Relaxed structures from a DFT study of Be on B's site in BN (F-43m)

They can include metastable forms and reference structures, such as a clean host or a free molecule. Learned potentials proposed many of the starting structures, and made any amorphous part.

A periodic cell (B127BeN128, charge -1), relaxed in HSE06:
256
Lattice="-7.1926 7.1926 7.1926 7.1926 -7.1926 7.1926 7.1926 7.1926 -7.1926" pbc="T T T"
B 5.395 7.193 -5.396
N 4.495 4.496 -4.496
N 6.293 6.294 -4.498
B 3.597 3.596 -3.595
B 7.195 3.599 -3.599
B 5.396 5.397 -3.599
B 3.597 7.194 -3.598
N 4.496 2.699 -2.699
N 2.699 4.495 -2.697
N 6.297 4.5 -2.703
N 4.496 6.298 -2.702
N 2.697 8.091 -2.697
B 3.596 1.798 -1.792
B 7.194 1.803 -1.801
B 10.788 1.798 -1.798
B 1.803 3.591 -1.792
B 5.398 3.601 -1.801
B 8.993 3.599 -1.801
B 3.601 5.397 -1.801
B 7.197 5.399 -1.803
B 1.8 7.19 -1.795
B 5.396 7.195 -1.801
B 3.596 8.991 -1.798
N 4.493 0.901 -0.9
N 8.091 0.902 -0.899
N 11.687 0.899 -0.9
N 2.699 2.695 -0.9
N 6.307 2.702 -0.913
N 9.89 2.698 -0.9
N 0.902 4.492 -0.896
N 4.499 4.51 -0.913
N 8.096 4.5 -0.903
N 2.699 6.294 -0.899
N 6.297 6.299 -0.903
N 0.903 8.09 -0.895
N 4.495 8.093 -0.9
N 2.696 9.889 -0.9
B 3.576 0.002 0.002
B 7.186 0.006 0.005
B 10.787 0.001 0.001
B 1.799 1.779 0.002
B 5.392 1.818 0.002
B 8.988 1.8 0
B 0.005 3.591 0.005
B 3.615 3.594 0.002
B 7.194 3.601 -0.005
B 1.803 5.389 0.005
B 5.398 5.397 -0.005
B 0.002 7.19 0.003
B 3.597 7.191 0
B 1.799 8.99 0.001
B 1.793 12.585 -0.005
N 2.646 0.849 0.848
N 4.545 2.748 0.848
N 4.493 -0.9 0.901
N 8.091 -0.898 0.901
N 11.687 -0.899 0.898
N 6.294 0.901 0.901
N 9.889 0.9 0.9
N 13.484 0.898 0.897
N 0.898 2.695 0.901
N 8.092 2.699 0.897
N 11.687 2.696 0.9
N -0.9 4.495 0.901
N 2.699 4.496 0.901
N 6.307 4.51 0.895
N 0.899 6.294 0.901
N 4.496 6.295 0.897
N -0.899 8.091 0.9
N 2.698 8.092 0.9
N 0.898 9.889 0.898
N 4.494 9.89 0.9
N 2.695 11.687 0.897
N 0.884 13.472 0.895
B 3.596 -1.792 1.798
B 7.194 -1.801 1.803
B 10.788 -1.798 1.798
B 1.799 0.002 1.778
B 5.392 0.002 1.818
B 8.988 0.001 1.8
B 0.005 1.798 1.798
Be 3.596 1.798 1.798
B 7.186 1.798 1.798
B 10.788 1.798 1.798
B -1.797 3.596 1.8
B 1.799 3.594 1.818
B 5.392 3.594 1.778
B 8.988 3.596 1.796
B -0.003 5.397 1.803
B 3.596 5.389 1.798
B 7.194 5.397 1.793
B -1.8 7.194 1.799
B 1.798 7.191 1.8
B 5.393 7.191 1.796
B -0.001 8.991 1.798
B 3.596 8.991 1.798
B 1.798 10.791 1.796
B -0.003 12.585 1.793
N 4.496 -2.699 2.699
N 2.699 -0.9 2.695
N 6.307 -0.913 2.701
N 9.89 -0.899 2.697
N 4.545 0.849 2.748
N 0.898 0.901 2.695
N 8.092 0.898 2.699
N 11.687 0.9 2.696
N -0.901 2.699 2.699
N 2.646 2.748 2.748
N 6.294 2.695 2.695
N 9.889 2.696 2.696
N -2.699 4.496 2.697
N 0.884 4.51 2.701
N 4.493 4.496 2.695
N 8.091 4.495 2.695
N -0.904 6.298 2.699
N 2.695 6.295 2.699
N 6.292 6.294 2.695
N 0.898 8.093 2.697
N 4.494 8.092 2.696
N -0.899 9.89 2.696
N 2.698 9.89 2.696
N 0.899 11.688 2.695
B 3.597 -3.595 3.596
B 7.195 -3.599 3.599
B 1.803 -1.792 3.591
B 5.398 -1.8 3.601
B 8.993 -1.801 3.599
B 0.005 0.006 3.591
B 3.615 0.002 3.594
B 7.194 -0.004 3.601
B -1.797 1.8 3.596
B 1.799 1.818 3.594
B 5.392 1.779 3.594
B 8.988 1.797 3.596
B -0.003 3.601 3.601
B 3.576 3.594 3.594
B 7.186 3.591 3.591
B 10.787 3.595 3.595
B -1.802 5.397 3.599
B 1.793 5.397 3.601
B 5.388 5.389 3.591
B 8.987 5.392 3.593
B -3.599 7.193 3.598
B -0.004 7.195 3.599
B 3.594 7.191 3.596
B 7.189 7.19 3.593
B -1.799 8.993 3.598
B 1.799 8.992 3.595
B 5.393 8.99 3.595
N 4.495 -4.496 4.496
N 2.699 -2.697 4.495
N 6.297 -2.702 4.499
N 0.902 -0.896 4.492
N 4.499 -0.913 4.509
N 8.096 -0.903 4.499
N -0.9 0.902 4.495
N 2.699 0.901 4.496
N 6.307 0.895 4.509
N -2.699 2.698 4.496
N 0.884 2.702 4.509
N 4.493 2.695 4.496
N 8.091 2.695 4.495
N -0.905 4.5 4.499
N 2.692 4.51 4.509
N 6.29 4.492 4.492
N 9.888 4.491 4.491
N -2.7 6.294 4.495
N 0.894 6.299 4.499
N 4.492 6.294 4.495
N 8.087 6.29 4.49
N -0.9 8.094 4.495
N 2.696 8.093 4.496
N 6.288 8.09 4.491
N 0.903 9.891 4.491
B 5.396 -3.599 5.397
B 3.601 -1.801 5.397
B 7.197 -1.803 5.399
B 1.803 0.006 5.388
B 5.398 -0.004 5.397
B -0.003 1.803 5.397
B 3.596 1.798 5.388
B 7.194 1.793 5.397
B -1.802 3.599 5.397
B 1.793 3.601 5.397
B 5.388 3.591 5.388
B 8.987 3.594 5.391
B -3.602 5.392 5.392
B -0.005 5.399 5.399
B 3.591 5.397 5.397
B 7.187 5.39 5.39
B -1.804 7.198 5.4
B 1.795 7.195 5.397
B 5.391 7.19 5.391
N 6.293 -4.498 6.294
N 4.496 -2.702 6.298
N 2.699 -0.898 6.293
N 6.297 -0.903 6.299
N 0.899 0.902 6.293
N 4.496 0.898 6.295
N -0.904 2.699 6.298
N 2.695 2.699 6.295
N 6.292 2.695 6.293
N -2.7 4.495 6.294
N 0.894 4.5 6.299
N 4.492 4.495 6.293
N 8.087 4.49 6.289
N -4.5 6.28 6.279
N -0.903 6.297 6.297
N 2.695 6.298 6.298
N 6.288 6.29 6.289
B 5.395 -5.396 7.193
B 3.597 -3.597 7.194
B 1.8 -1.795 7.19
B 5.396 -1.801 7.195
B 0.002 0.003 7.19
B 3.597 0.001 7.191
B -1.8 1.8 7.194
B 1.798 1.8 7.191
B 5.393 1.797 7.191
B -3.599 3.598 7.193
B -0.004 3.599 7.195
B 3.594 3.596 7.191
B 7.189 3.594 7.19
B -1.804 5.4 7.198
B 1.795 5.397 7.195
B 5.391 5.392 7.19
B 7.19 7.188 7.188
N 2.697 -2.697 8.091
N 0.903 -0.895 8.09
N 4.495 -0.899 8.092
N -0.899 0.9 8.091
N 2.698 0.9 8.091
N 0.898 2.698 8.092
N 4.494 2.696 8.091
N -0.9 4.495 8.094
N 2.696 4.496 8.092
N 6.288 4.491 8.09
B 3.596 -1.798 8.991
B 1.799 0.001 8.989
B -0.001 1.798 8.991
B 3.596 1.798 8.991
B -1.799 3.598 8.992
B 1.799 3.595 8.992
B 5.393 3.595 8.989
N 2.696 -0.899 9.889
N 0.898 0.899 9.889
N 4.494 0.9 9.89
N -0.899 2.696 9.89
N 2.698 2.696 9.89
N 0.903 4.491 9.891
B 1.798 1.797 10.79
N 2.695 0.898 11.687
N 0.899 2.695 11.688
B 1.793 -0.004 12.585
B -0.003 1.793 12.584
N 0.884 0.895 13.472

A periodic cell (B127BeN128, charge -1), relaxed in DD-r2SCAN (22.4% exact exchange):
256
Lattice="-7.1836 7.1836 7.1836 7.1836 -7.1836 7.1836 7.1836 7.1836 -7.1836" pbc="T T T"
B 5.388 7.184 -5.389
N 4.489 4.49 -4.49
N 6.284 6.286 -4.492
B 3.592 3.591 -3.59
B 7.185 3.595 -3.594
B 5.389 5.391 -3.594
B 3.592 7.185 -3.593
N 4.49 2.696 -2.695
N 11.673 2.693 -2.693
N 2.695 4.489 -2.693
N 6.289 4.494 -2.699
N 4.49 6.29 -2.698
N 2.694 8.081 -2.693
N 4.488 9.878 -2.693
B 3.591 1.796 -1.789
B 7.185 1.801 -1.798
B 10.774 1.796 -1.795
B 1.801 3.586 -1.789
B 5.391 3.597 -1.798
B 8.981 3.595 -1.798
B 3.596 5.39 -1.798
B 7.187 5.393 -1.8
B 1.798 7.181 -1.792
B 5.389 7.187 -1.798
B 3.591 8.98 -1.795
N 4.486 0.9 -0.898
N 8.08 0.901 -0.897
N 11.671 0.898 -0.898
N 2.695 2.692 -0.898
N 6.299 2.698 -0.912
N 9.877 2.694 -0.898
N 0.9 4.486 -0.894
N 4.493 4.504 -0.912
N 8.086 4.494 -0.902
N 2.695 6.286 -0.897
N 6.289 6.291 -0.902
N 0.901 8.08 -0.893
N 4.489 8.083 -0.898
N 2.692 9.877 -0.898
B 3.57 0.002 0.003
B 7.176 0.006 0.006
B 10.773 0.001 0.002
B 1.797 1.776 0.003
B 5.384 1.816 0.003
B 8.977 1.798 0.001
B 0.005 3.586 0.006
B 3.611 3.59 0.003
B 7.185 3.597 -0.004
B 1.801 5.382 0.006
B 5.391 5.39 -0.004
B 0.002 7.181 0.003
B 3.592 7.182 0.001
B 1.796 8.978 0.002
B 1.79 12.569 -0.004
N 2.642 0.848 0.848
N 4.539 2.744 0.848
N 4.486 -0.899 0.901
N 8.08 -0.897 0.901
N 11.671 -0.898 0.898
N 6.285 0.9 0.901
N 9.876 0.899 0.899
N 13.467 0.896 0.897
N 0.896 2.692 0.901
N 8.082 2.696 0.897
N 11.672 2.693 0.899
N -0.899 4.489 0.901
N 2.695 4.491 0.901
N 6.299 4.504 0.894
N 0.898 6.286 0.901
N 4.49 6.287 0.897
N -0.899 8.081 0.899
N 2.694 8.082 0.899
N 0.896 9.877 0.898
N 4.488 9.878 0.899
N 2.691 11.672 0.897
N 0.883 13.455 0.894
B 3.591 -1.79 1.796
B 7.185 -1.798 1.802
B 10.774 -1.796 1.796
B 1.797 0.002 1.776
B 5.384 0.002 1.817
B 8.977 0 1.798
B 0.005 1.796 1.796
Be 3.591 1.796 1.796
B 7.176 1.796 1.796
B 10.774 1.796 1.796
B -1.795 3.591 1.798
B 1.797 3.59 1.817
B 5.384 3.59 1.776
B 8.977 3.591 1.795
B -0.003 5.39 1.802
B 3.591 5.382 1.796
B 7.185 5.39 1.791
B -1.798 7.185 1.798
B 1.795 7.182 1.798
B 5.386 7.182 1.795
B -0.001 8.98 1.796
B 3.591 8.98 1.796
B 1.795 10.777 1.795
B -0.004 12.569 1.791
N 4.49 -2.695 2.696
N 2.695 -0.899 2.692
N 6.299 -0.912 2.699
N 9.877 -0.898 2.695
N 4.539 0.848 2.745
N 0.896 0.9 2.692
N 8.082 0.896 2.696
N 11.672 0.899 2.693
N -0.901 2.696 2.696
N 2.642 2.744 2.745
N 6.285 2.692 2.692
N 9.876 2.693 2.693
N -2.696 4.49 2.695
N 0.883 4.504 2.699
N 4.486 4.491 2.692
N 8.08 4.489 2.692
N -0.904 6.29 2.696
N 2.691 6.287 2.696
N 6.284 6.286 2.692
N 0.896 8.083 2.695
N 4.488 8.082 2.693
N -0.899 9.878 2.693
N 2.694 9.878 2.693
N 0.898 11.673 2.692
B 3.592 -3.59 3.592
B 7.185 -3.595 3.595
B 1.8 -1.79 3.587
B 5.391 -1.798 3.597
B 8.981 -1.799 3.595
B 0.005 0.006 3.587
B 3.611 0.002 3.59
B 7.185 -0.005 3.597
B -1.795 1.798 3.592
B 1.797 1.816 3.59
B 5.384 1.776 3.59
B 8.977 1.794 3.592
B -0.004 3.597 3.597
B 3.57 3.59 3.59
B 7.176 3.586 3.587
B 10.773 3.591 3.591
B -1.8 5.391 3.595
B 1.79 5.39 3.597
B 5.381 5.382 3.587
B 8.976 5.385 3.589
B -3.595 7.184 3.594
B -0.004 7.187 3.595
B 3.589 7.182 3.592
B 7.179 7.181 3.589
B -1.798 8.981 3.594
B 1.796 8.981 3.591
B 5.385 8.978 3.591
N 2.695 -2.694 4.49
N 6.289 -2.699 4.494
N 0.9 -0.894 4.487
N 4.493 -0.912 4.504
N 8.086 -0.902 4.494
N -0.899 0.901 4.49
N 2.695 0.9 4.491
N 6.299 0.893 4.504
N 0.883 2.699 4.504
N 4.486 2.692 4.491
N 8.08 2.691 4.49
N -0.905 4.494 4.495
N 2.688 4.504 4.504
N 6.281 4.486 4.487
N 9.875 4.485 4.486
N -2.698 6.286 4.49
N 0.893 6.291 4.495
N 4.486 6.286 4.49
N 8.076 6.282 4.485
N -0.9 8.084 4.49
N 2.692 8.083 4.491
N 6.28 8.08 4.486
N 0.901 9.879 4.486
B 5.389 -3.595 5.391
B 3.596 -1.798 5.391
B 7.187 -1.801 5.393
B 1.801 0.006 5.382
B 5.391 -0.005 5.391
B -0.003 1.801 5.391
B 3.591 1.796 5.382
B 7.185 1.791 5.391
B -1.8 3.595 5.391
B 1.79 3.597 5.391
B 5.381 3.586 5.382
B 8.976 3.589 5.385
B -3.598 5.385 5.386
B -0.006 5.393 5.393
B 3.585 5.39 5.391
B 7.178 5.383 5.383
B -1.803 7.189 5.394
B 1.792 7.187 5.391
B 5.384 7.181 5.385
N 6.285 -4.492 6.287
N 4.49 -2.698 6.291
N 2.695 -0.897 6.286
N 6.289 -0.902 6.292
N 0.898 0.901 6.286
N 4.49 0.896 6.288
N -0.904 2.696 6.291
N 2.691 2.696 6.288
N 6.284 2.691 6.286
N -2.698 4.49 6.287
N 0.893 4.494 6.292
N 4.486 4.489 6.286
N 8.076 4.484 6.282
N -4.496 6.272 6.272
N -0.903 6.289 6.29
N 2.691 6.29 6.291
N 6.279 6.281 6.282
B 5.388 -5.389 7.185
B 3.592 -3.593 7.185
B 1.798 -1.793 7.181
B 5.389 -1.799 7.187
B 0.002 0.003 7.181
B 3.592 0.001 7.182
B -1.798 1.797 7.185
B 1.795 1.798 7.182
B 5.386 1.794 7.182
B -3.595 3.594 7.185
B -0.004 3.595 7.187
B 3.589 3.591 7.182
B 7.179 3.589 7.181
B -1.803 5.394 7.19
B 1.792 5.391 7.187
B 5.384 5.385 7.181
B 7.18 7.179 7.179
N 2.694 -2.694 8.082
N 0.901 -0.893 8.08
N 4.489 -0.898 8.083
N -0.899 0.899 8.082
N 2.694 0.899 8.082
N 0.896 2.694 8.083
N 4.488 2.693 8.082
N -0.9 4.49 8.085
N 2.692 4.49 8.083
N 6.28 4.485 8.08
B 3.591 -1.796 8.98
B 1.796 0.001 8.979
B -0.001 1.796 8.98
B 3.591 1.796 8.98
B -1.798 3.594 8.982
B 1.796 3.591 8.981
B 5.385 3.591 8.979
N 2.692 -0.898 9.877
N 0.896 0.898 9.877
N 4.488 0.899 9.878
N -0.899 2.693 9.878
N 2.694 2.693 9.878
N 0.901 4.485 9.88
B 1.795 1.794 10.778
N 2.691 0.896 11.672
N 0.898 2.691 11.674
B 1.79 -0.005 12.569
B -0.004 1.791 12.57
N 0.883 0.893 13.456

A periodic cell (B127BeN128, charge -1), relaxed in r2SCAN:
256
Lattice="-7.2192 7.2192 7.2192 7.2192 -7.2192 7.2192 7.2192 7.2192 -7.2192" pbc="T T T"
B 5.415 7.22 -5.416
N 4.511 4.512 -4.513
N 6.316 6.318 -4.514
B 3.61 3.609 -3.607
B 7.221 3.613 -3.612
B 5.416 5.418 -3.612
B 3.61 7.22 -3.61
N 4.513 2.709 -2.708
N 11.731 2.706 -2.706
N 2.709 4.511 -2.707
N 6.32 4.517 -2.712
N 4.513 6.321 -2.711
N 2.707 8.121 -2.706
N 4.51 9.927 -2.706
B 3.608 1.805 -1.798
B 7.22 1.81 -1.807
B 10.828 1.805 -1.804
B 1.81 3.604 -1.798
B 5.418 3.615 -1.807
B 9.026 3.613 -1.807
B 3.614 5.417 -1.807
B 7.223 5.42 -1.809
B 1.807 7.216 -1.801
B 5.416 7.222 -1.807
B 3.608 9.024 -1.804
N 4.508 0.905 -0.903
N 8.12 0.905 -0.901
N 11.729 0.902 -0.902
N 2.709 2.705 -0.903
N 6.33 2.712 -0.916
N 9.926 2.708 -0.902
N 0.905 4.508 -0.898
N 4.516 4.526 -0.916
N 8.126 4.517 -0.906
N 2.709 6.317 -0.901
N 6.32 6.323 -0.906
N 0.906 8.12 -0.897
N 4.511 8.123 -0.902
N 2.705 9.925 -0.902
B 3.588 0.003 0.003
B 7.212 0.006 0.007
B 10.826 0.001 0.002
B 1.806 1.784 0.003
B 5.411 1.826 0.003
B 9.021 1.807 0.001
B 0.005 3.604 0.007
B 3.629 3.607 0.003
B 7.221 3.615 -0.004
B 1.81 5.408 0.007
B 5.418 5.417 -0.004
B 0.002 7.216 0.004
B 3.61 7.218 0.001
B 1.805 9.022 0.002
B 1.799 12.631 -0.004
N 4.508 -0.903 0.905
N 8.12 -0.901 0.906
N 11.729 -0.903 0.902
N 2.656 0.852 0.853
N 6.317 0.905 0.905
N 9.925 0.904 0.904
N 13.533 0.901 0.901
N 0.9 2.705 0.905
N 8.122 2.709 0.901
N 11.73 2.706 0.904
N 4.561 2.758 0.853
N -0.903 4.511 0.906
N 2.709 4.513 0.905
N 6.33 4.526 0.898
N 0.902 6.317 0.906
N 4.513 6.318 0.901
N -0.903 8.121 0.904
N 2.707 8.122 0.904
N 0.901 9.925 0.902
N 4.51 9.927 0.904
N 2.704 11.73 0.901
N 0.887 13.522 0.898
B 3.608 -1.799 1.805
B 7.22 -1.807 1.811
B 10.828 -1.805 1.805
B 1.806 0.003 1.784
B 5.411 0.003 1.826
B 9.021 0 1.807
B 0.005 1.805 1.805
Be 3.608 1.805 1.805
B 7.212 1.805 1.805
B 10.828 1.805 1.805
B -1.804 3.609 1.807
B 1.806 3.607 1.826
B 5.411 3.607 1.784
B 9.021 3.609 1.803
B -0.003 5.417 1.811
B 3.608 5.408 1.805
B 7.22 5.417 1.8
B -1.807 7.22 1.807
B 1.804 7.218 1.807
B 5.413 7.218 1.803
B -0.001 9.024 1.805
B 3.608 9.024 1.805
B 1.804 10.831 1.803
B -0.003 12.631 1.8
N 4.513 -2.709 2.709
N 2.709 -0.903 2.705
N 6.33 -0.917 2.713
N 9.926 -0.903 2.708
N 0.9 0.905 2.705
N 8.122 0.901 2.709
N 11.73 0.904 2.707
N -0.905 2.709 2.709
N 6.317 2.705 2.705
N 9.925 2.706 2.707
N -2.709 4.512 2.708
N 0.887 4.526 2.713
N 4.508 4.513 2.705
N 8.12 4.511 2.705
N -0.908 6.321 2.709
N 2.704 6.318 2.709
N 6.315 6.317 2.705
N 0.901 8.123 2.708
N 4.51 8.122 2.707
N -0.903 9.927 2.707
N 2.707 9.927 2.707
N 0.902 11.731 2.705
N 4.561 0.852 2.758
N 2.656 2.758 2.758
B 3.61 -3.608 3.61
B 7.221 -3.613 3.613
B 1.81 -1.798 3.604
B 5.418 -1.807 3.615
B 9.026 -1.808 3.613
B 0.005 0.006 3.604
B 3.629 0.003 3.607
B 7.221 -0.005 3.615
B -1.804 1.807 3.61
B 1.806 1.826 3.607
B 5.411 1.784 3.607
B 9.021 1.803 3.61
B -0.004 3.615 3.615
B 3.588 3.607 3.607
B 7.212 3.604 3.604
B 10.826 3.608 3.609
B -1.809 5.418 3.613
B 1.799 5.417 3.615
B 5.407 5.408 3.604
B 9.02 5.411 3.607
B -3.613 7.22 3.612
B -0.004 7.222 3.613
B 3.607 7.218 3.61
B 7.215 7.216 3.607
B -1.806 9.026 3.612
B 1.805 9.026 3.609
B 5.412 9.022 3.609
N 2.709 -2.707 4.512
N 6.32 -2.713 4.517
N 0.905 -0.899 4.509
N 4.516 -0.917 4.527
N 8.126 -0.907 4.517
N -0.903 0.905 4.512
N 2.709 0.905 4.513
N 6.33 0.898 4.527
N 0.887 2.712 4.527
N 4.508 2.705 4.513
N 8.12 2.704 4.512
N -0.909 4.517 4.517
N 2.701 4.526 4.527
N 6.312 4.508 4.509
N 9.923 4.508 4.508
N -2.711 6.318 4.513
N 0.897 6.323 4.517
N 4.508 6.317 4.512
N 8.116 6.312 4.507
N -0.904 8.124 4.513
N 2.705 8.123 4.513
N 6.311 8.12 4.508
N 0.906 9.928 4.508
B 5.416 -3.613 5.418
B 3.614 -1.807 5.417
B 7.223 -1.81 5.42
B 1.81 0.006 5.408
B 5.418 -0.005 5.418
B -0.003 1.811 5.417
B 3.608 1.805 5.409
B 7.22 1.799 5.417
B -1.809 3.613 5.418
B 1.799 3.615 5.418
B 5.407 3.604 5.408
B 9.02 3.607 5.412
B -3.616 5.412 5.413
B -0.006 5.42 5.42
B 3.603 5.417 5.417
B 7.213 5.409 5.41
B -1.812 7.225 5.421
B 1.801 7.222 5.418
B 5.41 7.216 5.412
N 6.316 -4.515 6.318
N 4.513 -2.712 6.322
N 2.709 -0.901 6.317
N 6.32 -0.907 6.323
N 0.902 0.905 6.317
N 4.513 0.901 6.319
N -0.908 2.709 6.322
N 2.704 2.709 6.319
N 6.315 2.704 6.317
N -2.711 4.512 6.318
N 0.897 4.517 6.323
N 4.508 4.511 6.317
N 8.116 4.506 6.313
N -4.518 6.303 6.303
N -0.907 6.321 6.321
N 2.704 6.321 6.322
N 6.31 6.312 6.313
B 5.415 -5.416 7.22
B 3.61 -3.611 7.221
B 1.807 -1.802 7.217
B 5.416 -1.808 7.223
B 0.002 0.003 7.217
B 3.61 0.001 7.218
B -1.807 1.806 7.221
B 1.804 1.807 7.218
B 5.413 1.803 7.218
B -3.613 3.611 7.22
B -0.004 3.613 7.223
B 3.607 3.609 7.218
B 7.215 3.607 7.217
B -1.812 5.421 7.226
B 1.801 5.418 7.223
B 5.41 5.411 7.217
B 7.215 7.214 7.215
N 2.707 -2.707 8.122
N 0.906 -0.898 8.12
N 4.511 -0.903 8.123
N -0.903 0.903 8.122
N 2.707 0.904 8.122
N 0.901 2.708 8.123
N 4.51 2.706 8.122
N -0.904 4.512 8.125
N 2.705 4.512 8.123
N 6.311 4.508 8.12
B 3.608 -1.805 9.024
B 1.805 0.001 9.023
B -0.001 1.805 9.024
B 3.608 1.805 9.024
B -1.806 3.611 9.026
B 1.805 3.608 9.026
B 5.412 3.608 9.023
N 2.705 -0.903 9.926
N 0.901 0.902 9.926
N 4.51 0.904 9.927
N -0.903 2.706 9.927
N 2.707 2.706 9.927
N 0.906 4.508 9.929
B 1.804 1.803 10.831
N 2.704 0.901 11.73
N 0.902 2.704 11.732
B 1.799 -0.005 12.631
B -0.003 1.799 12.632
N 0.887 0.898 13.522
